Relaxed structures from a DFT study of the reaction Si-O + HCl → Si-Cl + H-O of one molecule with one Si-O bond in porous organosilicate glass (SiCOH) with two methyl groups to three Si (modelled as Si27C18O45H54)

They can include metastable forms, forms that only their symmetry keeps from distorting, and reference structures, such as a clean host or a free molecule. Many lattices were held, and may come from another functional. Learned potentials proposed many of the starting structures, and made any amorphous part.

A cell of the film with the gas or its products, at a minimum along the reaction's path (18 C, 1 Cl, 55 H, 45 O and 27 Si atoms), relaxed in r2SCAN+rVV10:
146
Lattice="13.2797 -0.2623 0.3669 -0.2554 13.3476 0.0317 0.3638 0.0324 12.6453" pbc="T T T"
Si 6.688 3.265 0.32
O 10.16 1.525 0.441
O 3.409 0.436 0.527
O 8.279 3.358 0.571
O 4.238 6.485 0.623
Si 3.755 8.019 0.739
O 5.061 8.975 0.694
O 6.715 10.995 0.766
Si 12.029 4.612 1.008
Si 12.11 12.301 1.014
Si 7.468 12.371 1.092
O 11.654 8.283 1.203
Si 9.562 2.728 1.328
H 1.377 2.468 1.402
O 10.689 3.854 1.52
O 6.637 0.117 1.554
O 5.97 2.65 1.635
H 9.786 8.156 1.605
H 12.547 1.265 1.729
H 0.665 5.927 1.748
Cl 8.494 8.152 1.73
O 12.045 10.845 1.718
H 2.919 3.235 1.782
O 0.581 9.293 2.046
Si 3.076 0.825 2.067
C 2.223 2.448 2.093
O 2.951 8.186 2.12
C 12.389 0.302 2.224
Si 12.293 9.355 2.253
O 8.568 12.131 2.251
C 13.029 5.162 2.448
Si 5.993 1.274 2.484
H 11.423 0.349 2.737
H 0.042 4.576 2.709
O 9.143 2.163 2.776
O 1.964 12.993 2.809
O 4.487 0.895 2.896
H 13.179 0.144 2.961
Si 1.881 9.037 2.992
H 1.86 2.693 3.097
H 12.455 5.863 3.063
O 2.556 10.469 3.362
O 11.53 9.131 3.657
O 6.853 1.446 3.842
Si 8.596 11.965 3.875
Si 2.074 11.885 3.998
Si 8.456 1.598 4.133
H 6.96 10.153 4.053
H 6.168 11.729 4.116
H 1.013 7.125 4.268
O 9.9 11.107 4.269
O 9.043 0.116 4.468
C 1.43 8.106 4.513
C 7.043 11.167 4.46
O 0.566 11.684 4.569
H 11.698 -0.017 4.875
H 8.873 8.179 4.852
Si 10.688 9.819 4.869
H 4.261 12.404 4.99
H 2.309 7.953 5.146
H 0.683 8.661 5.091
H 8.334 3.724 5.326
C 3.225 12.399 5.337
C 8.754 2.736 5.536
C 9.557 8.577 5.608
H 6.997 11.109 5.552
H 3.251 0.061 5.66
H 9.826 2.853 5.718
C 12.13 -0.102 5.872
H 12.817 0.74 6.022
H 10.13 7.741 6.021
O 11.717 10.373 6.003
Si 12.743 11.634 6.11
H 3.144 11.712 6.186
H 8.967 9.013 6.419
H 8.292 2.354 6.452
H 11.319 -0.008 6.598
O 0.208 11.826 7.193
H 1.879 1.292 7.399
H 10.294 1.878 7.932
H 11.792 2.815 7.864
H 3.066 3.799 8.047
H 2.979 0.119 8.149
C 2.023 0.636 8.265
H 6.285 0.787 8.302
C 11.04 2.397 8.541
H 4.507 4.707 8.509
Si 0.367 12.802 8.484
H 7.106 2.32 8.654
H 0.395 4.674 8.66
C 3.489 4.45 8.819
H 2.903 5.373 8.838
H 1.198 8.89 8.95
O 12.502 0 8.991
H 10.533 3.226 9.046
C 6.841 1.34 9.065
H 2.095 1.26 9.161
H 2.419 7.629 9.213
H 2.89 9.334 9.186
H 7.773 0.803 9.276
C 2.107 8.637 9.506
Si 11.764 1.222 9.756
O 0.598 11.856 9.785
H 6.286 5.937 9.906
H 12.306 4.901 10.041
H 0.634 5.808 10.005
C 13.371 4.65 10.051
H 5.033 7.162 10.186
H 11.522 7.612 10.166
H 5.447 9.724 10.267
O 4.452 2.288 10.35
H 6.476 11.165 10.393
Si 3.492 3.59 10.453
O 10.543 0.606 10.641
Si 5.869 1.533 10.611
O 12.851 1.93 10.742
C 5.831 6.585 10.663
H 7.154 9.564 10.722
Si 0.413 3.504 10.837
C 6.261 10.186 10.834
O 1.992 3.107 10.851
H 11.634 9.214 10.92
H 6.602 7.283 11.002
C 11.359 8.167 11.095
O 2.805 12.418 11.081
O 5.502 0.066 11.217
Si 1.31 11.812 11.232
H 10.289 8.138 11.329
Si 1.827 8.769 11.322
O 4.052 4.556 11.633
O 6.762 2.369 11.678
O 1.351 10.272 11.715
O 0.657 7.75 11.815
Si 5.222 5.591 12.09
O 3.195 8.407 12.102
Si 4.022 12.771 12.09
Si 10.344 0.221 12.195
O 0.518 12.665 12.344
O 8.596 12.964 12.422
Si 12.334 7.464 12.482
Si 5.818 10.401 12.608
O 13.25 3.624 12.719
O 6.474 4.774 12.716
O 11.183 12.473 12.674
O 11.919 5.92 12.753
O 4.538 11.402 12.773

A cell of the film with the gas or its products, at a minimum along the reaction's path (18 C, 1 Cl, 55 H, 45 O and 27 Si atoms), relaxed in r2SCAN+rVV10:
146
Lattice="13.2797 -0.2623 0.3669 -0.2554 13.3476 0.0317 0.3638 0.0324 12.6453" pbc="T T T"
O 5.09 9.052 0.168
Si 6.453 3.195 0.338
O 5.924 4.716 0.332
O 6.736 11.071 0.327
O 10.253 1.79 0.437
O 10.765 12.583 0.363
O 4.21 6.669 0.459
Si 3.745 8.213 0.476
O 3.326 0.365 0.586
O 8.036 3.151 0.569
O 11.989 6.044 0.818
C 1.467 5.796 0.89
Si 7.398 12.316 1.092
Si 13.046 4.9 1.24
O 11.674 8.659 1.172
H 1.428 2.507 1.35
H 2.172 5.093 1.332
Si 12.127 12.512 1.261
Si 9.33 2.699 1.411
O 5.73 2.405 1.548
H 1.502 6.726 1.461
O 6.481 -0.121 1.704
H 3.019 3.128 1.815
H 12.539 1.514 1.855
O 9.99 4.085 1.878
O 3.145 8.574 1.922
O 12.172 11.096 2.04
Si 2.957 0.753 2.115
C 2.223 2.429 2.095
O 0.642 9.374 2.05
Si 12.36 9.53 2.346
O 8.371 11.772 2.259
C 12.392 0.577 2.398
Si 5.834 1.116 2.521
H 10.69 4.102 2.547
O 8.973 1.75 2.676
H 11.414 0.638 2.886
Si 1.993 9.126 2.924
O 1.777 12.977 2.862
O 4.343 0.748 2.985
H 1.822 2.735 3.065
H 13.161 0.477 3.164
Cl 12.667 4.332 3.213
O 2.515 10.532 3.539
O 11.648 9.172 3.751
O 6.689 1.422 3.861
H 1.371 6.942 3.899
Si 8.381 11.66 3.886
Si 8.305 1.353 4.104
H 6.831 9.773 4.13
H 5.96 11.306 4.091
Si 1.94 11.937 4.114
C 1.681 7.92 4.278
O 9.715 10.873 4.324
C 6.858 10.811 4.478
O 8.474 13.175 4.493
O 0.444 11.7 4.694
H 9.101 7.841 4.849
H 11.412 -0.157 4.902
H 2.579 7.78 4.889
H 0.883 8.297 4.928
Si 10.677 9.715 4.936
H 4.114 12.47 5.122
H 8.564 3.517 5.223
C 3.071 12.53 5.439
C 8.824 2.479 5.454
H 9.906 2.419 5.605
C 9.704 8.318 5.627
H 6.796 10.808 5.57
H 3.128 0.221 5.685
C 11.909 -0.119 5.873
H 12.561 0.761 5.895
H 10.37 7.559 6.05
O 11.584 10.383 6.113
Si 12.584 11.666 6.197
H 2.938 11.906 6.33
H 8.336 2.204 6.394
H 9.034 8.659 6.422
H 11.14 0.011 6.64
O 0.017 11.934 7.298
H 1.842 1.337 7.396
H 2.735 4.141 8.025
H 2.875 0.15 8.218
H 6.206 0.885 8.193
H 11.465 3.17 8.222
C 1.941 0.712 8.29
H 10.042 2.124 8.279
H 4.208 5.027 8.428
Si 0.212 12.977 8.53
H 7.036 2.409 8.551
C 3.221 4.737 8.804
O 12.411 0.297 8.922
C 10.798 2.623 8.894
H 2.636 5.65 8.946
H 1.019 9.347 8.877
C 6.734 1.445 8.972
H 2.219 8.048 9.025
H 2.72 9.739 9.147
H 7.642 0.894 9.241
H 2.025 1.369 9.161
H 13.398 4.55 9.253
C 1.925 9.031 9.406
H 10.279 3.346 9.533
H 5.297 10.025 9.838
Si 11.679 1.358 9.899
O 0.318 12.119 9.91
H 6.562 5.742 10.011
H 6.405 11.404 9.976
O 4.303 2.466 10.089
H 5.462 7.127 10.139
H 0.405 5.927 10.232
H 7.011 9.753 10.195
C 13.163 4.748 10.304
Si 3.384 3.774 10.368
H 12.089 4.943 10.376
C 6.162 10.418 10.384
Si 5.687 1.697 10.459
C 6.136 6.475 10.705
H 11.015 6.896 10.687
O 10.588 0.552 10.796
O 12.81 1.99 10.896
O 1.934 3.272 10.906
Si 0.338 3.574 11.002
O 2.627 12.61 11.036
O 5.308 0.264 11.12
H 6.955 7.091 11.089
H 10.729 8.581 11.151
Si 1.647 9.007 11.227
Si 1.136 12.029 11.299
O 6.505 2.572 11.546
O 4.077 4.67 11.528
C 10.866 7.566 11.537
O 0.43 7.996 11.6
O 1.225 10.483 11.762
O 3.009 8.51 11.959
Si 3.898 12.87 12.002
Si 5.256 5.64 12.093
H 9.945 7.272 12.051
Si 5.807 10.533 12.185
Si 10.375 0.374 12.386
H 2.163 6.047 12.519
O 4.502 11.459 12.492
O 0.456 12.879 12.486
O 8.852 -0.112 12.643
Si 12.272 7.528 12.717
O 13.25 3.624 12.935

A cell of the film after the reaction (18 C, 1 Cl, 55 H, 45 O and 27 Si atoms), relaxed in r2SCAN+rVV10:
146
Lattice="13.2797 -0.2623 0.3669 -0.2554 13.3476 0.0317 0.3638 0.0324 12.6453" pbc="T T T"
H 1.856 5.858 0.202
O 7.953 2.765 0.292
O 4.239 6.531 0.44
Si 3.752 8.074 0.446
O 10.276 1.643 0.523
O 9.912 4.324 0.461
O 3.283 0.149 0.736
O 10.735 12.419 0.684
H 10.57 4.939 0.818
O 11.97 5.987 0.917
Si 9.389 2.913 1.001
O 5.564 2.223 1.095
Si 7.303 12.137 1.07
C 1.412 5.732 1.192
O 11.719 8.627 1.242
H 1.5 2.445 1.302
Si 13.011 4.805 1.376
Si 12.205 12.418 1.395
O 6.093 13.079 1.584
H 3.09 3.101 1.706
H 1.359 6.711 1.669
H 12.694 1.431 1.791
H 2.07 5.089 1.774
O 3.173 8.471 1.891
C 2.297 2.429 2.049
Si 3.03 0.759 2.217
Si 5.875 1.115 2.239
O 0.634 9.117 2.242
O 12.417 11.018 2.177
O 8.075 11.524 2.349
C 12.556 0.553 2.429
Si 12.412 9.436 2.458
O 9.23 2.813 2.615
H 0.075 0.778 2.801
H 11.599 0.689 2.937
O 4.475 0.854 2.994
H 1.895 2.812 2.992
Si 2.096 9.058 2.956
O 1.874 13.094 3.135
Cl 12.29 4.115 3.165
O 6.971 1.624 3.308
O 2.564 10.557 3.358
O 9.259 0.317 3.553
Si 8.555 1.789 3.682
O 11.556 9.165 3.802
Si 8.618 12.084 3.777
H 1.699 6.958 4.182
O 9.952 11.253 4.153
Si 2.051 11.859 4.181
C 2.023 7.971 4.439
H 8.67 8.46 4.737
O 0.579 11.538 4.788
H 11.728 -0.006 4.902
H 3.002 7.901 4.924
Si 10.617 9.947 4.875
H 6.491 12.592 4.891
H 6.928 10.894 5.123
C 7.327 11.912 5.085
H 4.281 12.204 5.103
H 1.309 8.378 5.165
C 8.743 2.442 5.385
H 8.277 3.426 5.489
C 9.344 8.797 5.532
C 3.267 12.252 5.507
H 9.805 2.54 5.636
C 12.216 -0.036 5.877
H 12.971 0.758 5.904
H 3.117 13.256 5.913
H 9.821 7.912 5.963
H 8.283 1.766 6.112
O 11.548 10.492 6.092
H 7.731 12.156 6.075
Si 12.686 11.646 6.22
H 8.745 9.272 6.315
H 3.186 11.533 6.329
H 11.47 0.189 6.645
H 1.897 1.159 7.426
O 0.032 11.822 7.354
H 2.643 4.182 7.975
H 5.713 0.42 8.129
H 6.617 1.942 8.124
H 2.899 -0.029 8.286
C 1.978 0.558 8.338
H 11.198 2.969 8.4
H 4.12 5.062 8.388
H 9.88 1.794 8.496
Si 0.235 12.852 8.591
C 6.357 1.069 8.731
C 3.14 4.752 8.766
H 2.551 5.656 8.949
H 0.942 9.276 8.93
O 12.453 0.195 9.009
H 7.28 0.524 8.956
H 2.133 7.963 9.027
C 10.616 2.349 9.088
H 2.077 1.238 9.188
H 2.651 9.649 9.161
H 13.193 4.475 9.258
C 1.857 8.943 9.43
H 10.063 3.01 9.766
H 6.407 5.755 9.837
H 5.197 9.876 9.758
H 6.246 11.303 9.858
O 0.333 11.95 9.944
Si 11.668 1.172 10.035
O 4.153 2.392 9.964
H 6.935 9.682 10.044
H 5.273 7.101 10.067
H 0.203 5.882 10.211
Si 5.525 1.586 10.285
Si 3.307 3.737 10.296
C 12.99 4.678 10.314
C 6.064 10.305 10.271
H 11.91 4.821 10.429
C 6.002 6.458 10.572
O 1.857 3.267 10.843
H 10.914 6.808 10.844
H 6.823 7.091 10.921
O 10.729 0.241 10.979
O 12.763 1.924 10.981
Si 0.267 3.544 11.014
O 6.493 2.577 11.13
O 2.595 12.548 11.101
O 5.211 0.292 11.211
H 10.721 8.526 11.242
Si 1.631 8.892 11.256
Si 1.128 11.909 11.347
O 4.044 4.574 11.477
C 10.824 7.522 11.666
O 0.408 7.894 11.651
O 1.267 10.37 11.836
O 2.99 8.333 11.946
Si 5.244 5.552 11.988
Si 5.773 10.408 12.086
Si 3.865 12.79 12.074
H 9.905 7.292 12.215
O 4.503 11.357 12.438
O 0.395 12.776 12.48
Si 10.415 0.188 12.562
Si 6.779 3.082 12.637
O 6.369 4.642 12.737
O 5.435 8.961 12.724
Si 12.265 7.48 12.798
O 7.097 10.962 12.83
O 8.629 13.075 12.793
O 13.282 3.616 12.958

A cell of the film after the gas was taken out (18 C, 54 H, 45 O and 27 Si atoms), relaxed in r2SCAN+rVV10:
144
Lattice="13.2797 -0.2623 0.3669 -0.2554 13.3476 0.0317 0.3638 0.0324 12.6453" pbc="T T T"
O 4.172 11.41 0.149
Si 6.697 3.284 0.31
O 10.164 1.55 0.424
O 3.387 0.471 0.544
O 8.29 3.39 0.551
O 4.219 6.502 0.608
O 5.045 8.989 0.638
Si 3.735 8.038 0.705
O 6.73 10.98 0.705
Si 12.041 4.648 0.977
Si 12.109 12.326 1.024
O 11.687 8.331 1.141
Si 7.469 12.357 1.072
Si 9.575 2.76 1.306
H 1.398 2.529 1.445
O 10.705 3.883 1.493
O 6.629 0.087 1.551
O 5.997 2.633 1.616
H 12.555 1.3 1.715
H 0.679 5.958 1.719
O 12.034 10.882 1.745
H 2.951 3.274 1.829
O 0.576 9.332 2.037
Si 3.079 0.858 2.09
C 2.246 2.493 2.134
O 2.946 8.224 2.09
C 12.393 0.342 2.219
Si 12.281 9.369 2.224
O 8.557 12.089 2.237
C 13.04 5.199 2.418
Si 6.009 1.263 2.473
H 11.429 0.399 2.737
H 0.047 4.614 2.682
O 9.154 2.2 2.755
O 1.961 13.036 2.839
O 4.502 0.908 2.901
H 13.184 0.188 2.956
H 12.47 5.907 3.029
Si 1.878 9.071 2.97
H 1.888 2.733 3.141
O 2.561 10.5 3.344
O 11.524 9.124 3.632
O 6.88 1.437 3.823
Si 8.601 11.969 3.865
Si 2.079 11.904 4.006
Si 8.483 1.608 4.108
H 6.909 10.207 4.12
H 6.173 11.809 4.134
H 1.037 7.146 4.241
O 9.881 11.083 4.271
O 9.089 0.129 4.419
C 1.442 8.132 4.491
C 7.033 11.231 4.487
O 0.575 11.695 4.58
H 8.914 8.122 4.849
H 11.693 -0.027 4.867
Si 10.696 9.804 4.853
H 4.272 12.398 4.997
H 2.321 7.987 5.126
H 0.685 8.674 5.069
H 8.341 3.717 5.329
C 3.238 12.395 5.348
C 8.775 2.731 5.523
C 9.579 8.553 5.603
H 6.995 11.213 5.581
H 3.271 0.052 5.686
H 9.847 2.861 5.699
C 12.114 -0.112 5.869
H 12.791 0.736 6.03
H 10.161 7.738 6.045
O 11.724 10.363 5.986
Si 12.739 11.631 6.11
H 3.156 11.696 6.187
H 8.326 2.332 6.437
H 8.964 8.994 6.394
H 11.294 -0.027 6.586
O 0.191 11.826 7.2
H 1.874 1.297 7.362
H 10.294 1.901 7.928
H 11.784 2.85 7.868
H 3.075 3.86 8.025
H 2.976 0.136 8.132
C 2.018 0.652 8.237
H 6.316 0.713 8.331
C 11.034 2.422 8.541
H 4.52 4.755 8.501
Si 0.362 12.821 8.476
H 7.124 2.264 8.624
H 0.405 4.679 8.627
C 3.502 4.497 8.807
H 2.918 5.421 8.843
H 1.227 8.98 8.897
O 12.5 0.026 8.974
H 2.086 1.288 9.126
C 6.862 1.301 9.075
H 10.521 3.243 9.051
H 2.448 7.718 9.146
H 2.913 9.424 9.17
H 7.794 0.78 9.319
C 2.129 8.717 9.46
Si 11.766 1.244 9.748
O 0.596 11.896 9.79
H 6.327 5.94 9.926
C 13.38 4.662 10.017
H 12.314 4.911 10.004
H 0.639 5.824 9.965
H 11.477 7.598 10.13
H 5.065 7.162 10.174
H 5.344 9.795 10.233
O 4.465 2.31 10.303
H 6.394 11.222 10.348
Si 3.504 3.612 10.428
O 10.547 0.62 10.633
Si 5.873 1.553 10.601
H 7.061 9.608 10.627
O 12.858 1.948 10.732
C 5.857 6.592 10.67
O 2.003 3.128 10.822
Si 0.424 3.526 10.813
C 6.181 10.239 10.781
H 11.586 9.213 10.85
H 6.619 7.297 11.015
C 11.319 8.169 11.05
O 2.802 12.451 11.092
O 5.494 0.108 11.247
Si 1.308 11.839 11.236
H 10.252 8.139 11.291
Si 1.815 8.798 11.275
O 6.765 2.416 11.65
O 4.072 4.558 11.62
O 0.635 7.772 11.713
O 1.352 10.296 11.704
Si 5.225 5.603 12.091
O 3.171 8.408 12.066
Si 4.01 12.809 12.11
Si 10.349 0.24 12.188
Si 12.318 7.498 12.438
O 0.518 12.685 12.355
O 8.601 12.984 12.42
Si 5.794 10.427 12.572
O 13.267 3.657 12.693
O 6.47 4.795 12.748
O 11.923 5.947 12.72
O 11.185 12.497 12.679

A cell of the film with the gas or its products, at a minimum along the reaction's path (18 C, 1 Cl, 55 H, 45 O and 27 Si atoms), relaxed in r2SCAN+rVV10:
146
Lattice="13.1147 -0.3886 -0.0922 -0.3884 13.3201 0.3641 -0.1153 0.3827 12.5071" pbc="T T T"
O 9.875 -0.064 -0.019
O 3.049 1.057 0.147
C 11.573 3.424 0.266
H 11.061 4.391 0.254
H 10.98 9.77 0.256
Si 10.733 12.215 0.394
H 0.242 8.706 0.526
Si 8.389 -0.023 0.64
Si 2.002 11.056 0.649
O 1.021 4.949 0.797
H 9.448 10.218 1.019
O 8.08 1.499 1.123
Si 2.438 5.641 1.155
H 11.547 3.04 1.292
O 1.687 9.589 1.268
Si 3.1 0.374 1.6
H 3.741 3.639 1.698
H 6.578 4.09 1.677
H 8.293 4.523 1.803
O 2.429 12.094 1.815
O 11.555 12.417 1.788
O 2.131 7.052 1.894
O 4.571 0.598 2.212
C 3.43 4.539 2.242
C 7.472 3.999 2.302
H 4.58 8.865 2.264
H 6.847 9.512 2.265
O 8.019 12.321 2.312
Si 2.172 8.555 2.454
O 2.012 1.067 2.569
Si 7.907 2.235 2.563
H 4.331 5.034 2.617
H 2.829 4.212 3.098
C 3.844 9.004 3.062
C 7.265 9.758 3.246
O 12.678 10.472 3.156
H 7.276 4.503 3.253
H 8.296 9.389 3.275
Si 11.848 11.865 3.269
O 6.74 1.467 3.412
O 9.289 2.083 3.403
H 3.898 10.045 3.395
Si 5.568 0.365 3.464
O 1.031 8.676 3.605
Si 7.278 11.569 3.55
O 5.772 12.18 3.704
H 11.52 6.315 3.827
H 4.136 8.361 3.9
Si 1.204 1.04 3.966
H 6.692 9.221 4.008
O 10.486 11.581 4.081
O -0.417 13.332 4.209
O 0.632 2.509 4.319
Si 0.29 9.913 4.34
H 10.027 6.944 4.55
C 10.98 6.451 4.77
O 4.796 0.551 4.862
Si 9.899 1.937 4.903
O 11.282 2.784 4.948
O 8.057 11.899 4.941
O 1.394 10.807 5.119
O 10.272 0.386 5.209
O 2.173 0.583 5.17
H 10.773 5.456 5.176
H 2.857 6.04 5.159
O 12.329 8.916 5.282
Si 9.618 12.121 5.354
Si 12.82 2.684 5.458
Si 3.583 0.247 5.893
O 0.181 4.587 5.86
Si 11.975 7.462 5.934
H 8.487 3.631 5.99
H 7.763 2.019 6.107
C 8.707 2.571 6.157
H 3.148 4.675 6.243
C 2.754 5.697 6.195
H 2.425 8.411 6.287
O 0.284 7.143 6.412
H 3.964 9.224 6.622
Si 2.085 10.799 6.593
O 3.196 11.983 6.627
Si 0.984 5.704 6.706
H 12.724 0.589 6.774
H 3.377 6.328 6.833
H 9.896 10.128 6.759
C 2.905 9.176 6.9
C 10.056 11.204 6.882
C 12.982 1.635 6.967
H 11.116 11.35 7.119
H 3.725 2.313 7.229
H 9.11 2.469 7.169
O 11.155 7.758 7.305
C 3.796 1.238 7.424
H 0.891 2.048 7.447
O 0.906 11.134 7.669
H 9.468 11.552 7.737
H 12.323 2.005 7.761
H 4.775 1.046 7.875
H 2.831 8.852 7.942
H 3.027 0.976 8.159
O 0.86 5.385 8.302
Si 11.491 7.957 8.888
H 4.736 10.215 8.857
H 4.634 7.278 8.953
O 12.465 9.239 9.079
Si 0.458 10.781 9.181
H 4.324 5.601 9.424
O 12.271 6.632 9.406
H 9.37 9.053 9.367
H 4.402 11.871 9.369
H 2.43 3.533 9.567
Si 0.475 6.123 9.699
H 9.267 7.31 9.658
C 4.582 10.854 9.73
C 4.518 6.606 9.811
C 9.905 8.191 9.779
O -0.171 12.106 9.866
H 3.862 2.578 10.014
O 1.765 10.314 10.004
O 1.719 7.056 10.157
H 5.471 6.585 10.348
H 5.508 10.864 10.312
C 3.009 3.138 10.408
O 1.311 0.86 10.657
O 0.171 4.981 10.785
H 10.061 8.361 10.846
Si 3.189 10.277 10.779
Si 3.157 7.188 10.908
H 7.007 0.433 11.041
H 3.399 3.984 10.985
O 3.406 8.752 11.294
Si -0.058 12.918 11.258
Si 1.977 2.087 11.502
O 11.6 13.006 11.663
H 9.521 10.724 11.766
H 6.811 12.093 11.991
H 10.899 3.108 12.143
O 3.09 11.266 12.081
O 0.797 2.912 12.24
Si 0.073 4.371 12.294
O 3.147 6.322 12.282
C 6.614 13.124 12.301
O 0.546 11.94 12.411
Cl 12.318 7.884 12.528
C 10.032 10.863 12.725
H 5.609 13.16 12.735

A cell of the film with the gas or its products, at a minimum along the reaction's path (18 C, 1 Cl, 55 H, 45 O and 27 Si atoms), relaxed in r2SCAN+rVV10:
146
Lattice="13.1147 -0.3886 -0.0922 -0.3884 13.3201 0.3641 -0.1153 0.3827 12.5071" pbc="T T T"
O 9.941 -0.106 -0.063
O 3.072 1.083 0.095
C 11.459 3.176 0.186
H 10.894 4.113 0.187
H 11.216 9.804 0.297
C 10.34 10.46 0.313
Si 10.84 12.228 0.389
Si 8.438 -0.032 0.55
Si 2.063 11.082 0.677
O 0.846 4.836 0.751
Cl 11.642 6.996 0.971
O 8.158 1.488 1.058
H 11.446 2.771 1.204
Si 2.197 5.615 1.167
H 12.882 6.725 1.242
H 9.74 10.19 1.189
O 1.711 9.66 1.328
Si 3.11 0.44 1.569
H 6.615 4.089 1.587
H 8.333 4.525 1.65
O 1.652 7.054 1.728
O 2.48 12.155 1.818
O 11.656 12.516 1.774
H 3.543 3.755 1.997
H 4.45 8.308 2.109
O 4.563 0.724 2.201
C 7.529 4.011 2.185
O 7.992 12.276 2.191
H 6.661 9.524 2.254
C 3.153 4.684 2.429
Si 2.029 8.489 2.395
O 1.99 1.133 2.504
Si 7.968 2.252 2.479
H 4.005 5.259 2.806
C 3.782 8.545 2.945
H 7.362 4.535 3.132
H 8.168 9.356 3.168
C 7.154 9.768 3.199
O 12.684 10.525 3.165
O 6.795 1.504 3.335
O 9.339 2.116 3.338
H 2.508 4.41 3.27
H 4.036 9.55 3.302
Si 11.887 11.937 3.259
Si 5.595 0.434 3.411
Si 7.242 11.585 3.458
O 0.982 8.685 3.62
O 5.753 12.237 3.607
H 3.985 7.837 3.754
Si 1.234 1.106 3.932
H 11.423 6.356 3.92
H 6.611 9.27 4.007
O 10.49 11.675 4.016
O -0.38 13.381 4.233
O 0.654 2.57 4.294
Si 0.293 9.958 4.342
H 9.976 7.066 4.653
O 4.877 0.619 4.84
O 8.042 11.932 4.832
Si 9.898 1.979 4.86
O 11.293 2.802 4.932
C 10.915 6.546 4.871
O 2.25 0.669 5.103
O 1.44 10.833 5.078
O 10.224 0.424 5.197
H 10.681 5.575 5.32
H 2.886 6.137 5.267
O 12.34 8.995 5.314
Si 9.589 12.165 5.285
Si 12.833 2.736 5.43
Si 3.644 0.313 5.847
O 0.17 4.652 5.814
H 8.496 3.714 5.899
H 7.732 2.119 6.001
Si 11.967 7.555 5.983
C 8.686 2.65 6.074
H 3.113 4.713 6.287
C 2.734 5.741 6.276
H 3.896 9.161 6.257
O 0.264 7.196 6.437
Si 2.148 10.851 6.543
H 2.311 8.43 6.573
O 3.245 12.046 6.566
Si 0.945 5.746 6.716
H 9.833 10.141 6.659
H 12.797 0.646 6.754
C 9.994 11.213 6.801
C 2.983 9.243 6.856
C -0.089 2.089 7.037
H 3.338 6.331 6.971
H 9.061 2.542 7.098
H 11.047 11.354 7.07
H 3.805 2.365 7.204
C 3.839 1.288 7.391
H 0.934 2.142 7.425
O 11.188 7.877 7.373
O 0.969 11.166 7.626
H 9.381 11.55 7.643
H 12.357 2.052 7.739
H 4.8 1.062 7.866
H 3.246 9.111 7.908
H 3.045 1.039 8.103
O 0.767 5.386 8.297
Si 11.58 8.027 8.947
H 4.545 7.285 9.064
O 12.748 9.14 9.115
H 4.962 10.006 9.057
Si 0.613 10.793 9.156
H 2.408 3.59 9.544
H 4.284 5.596 9.518
O 12.183 6.61 9.462
H 9.708 9.453 9.6
Si 0.371 6.068 9.716
H 9.283 7.735 9.715
H 4.911 11.654 9.692
C 4.435 6.604 9.915
C 10.076 8.466 9.898
O 1.997 10.465 9.916
O -0.121 12.057 9.852
H 3.863 2.659 9.962
C 4.858 10.597 9.971
O 1.611 6.973 10.24
C 2.997 3.185 10.373
H 5.378 6.612 10.471
O 1.386 0.843 10.558
H 5.717 10.374 10.612
O 0.032 4.88 10.741
H 7.099 0.587 10.947
Si 3.291 10.239 10.863
H 3.366 4.019 10.979
Si 3.041 7.143 10.993
H 10.287 8.483 10.97
Si 0.017 12.91 11.217
Si 1.995 2.076 11.435
O 3.252 8.704 11.401
O 11.682 13.011 11.635
H 6.896 12.205 11.756
H 9.628 10.639 11.925
H 10.833 2.84 12.045
O 3.178 11.248 12.144
O 0.762 2.824 12.168
Si -0.052 4.227 12.231
C 6.69 13.205 12.15
O 3.023 6.269 12.368
O 0.643 11.978 12.387
H 5.676 13.202 12.565
